Relaxed surfaces of SnTaS2 (P63/mmc)

Miller indices refer to the conventional cell with roughly a = 3.3 Å, c = 17.4 Å. A slab's termination, or an adsorbate's site, needn't be the most stable one. Unless it was free, the lattice is the bulk crystal's, which may come from another functional.

A (0001) slab (4 S, 2 Sn and 2 Ta atoms), relaxed in r2SCAN+rVV10 with the first 3 atoms held:
8
Lattice="3.3126 0 0 -1.6563 2.8688 0 0 0 29.5335" pbc="T T F"
Sn 0 0 13.364
S 0 0 16.17
Ta 1.656 0.956 17.724
S 0 0 7.49
Ta 0 1.913 9.025
S 0 0 10.589
S 0 0 19.272
Sn 0 0 21.892
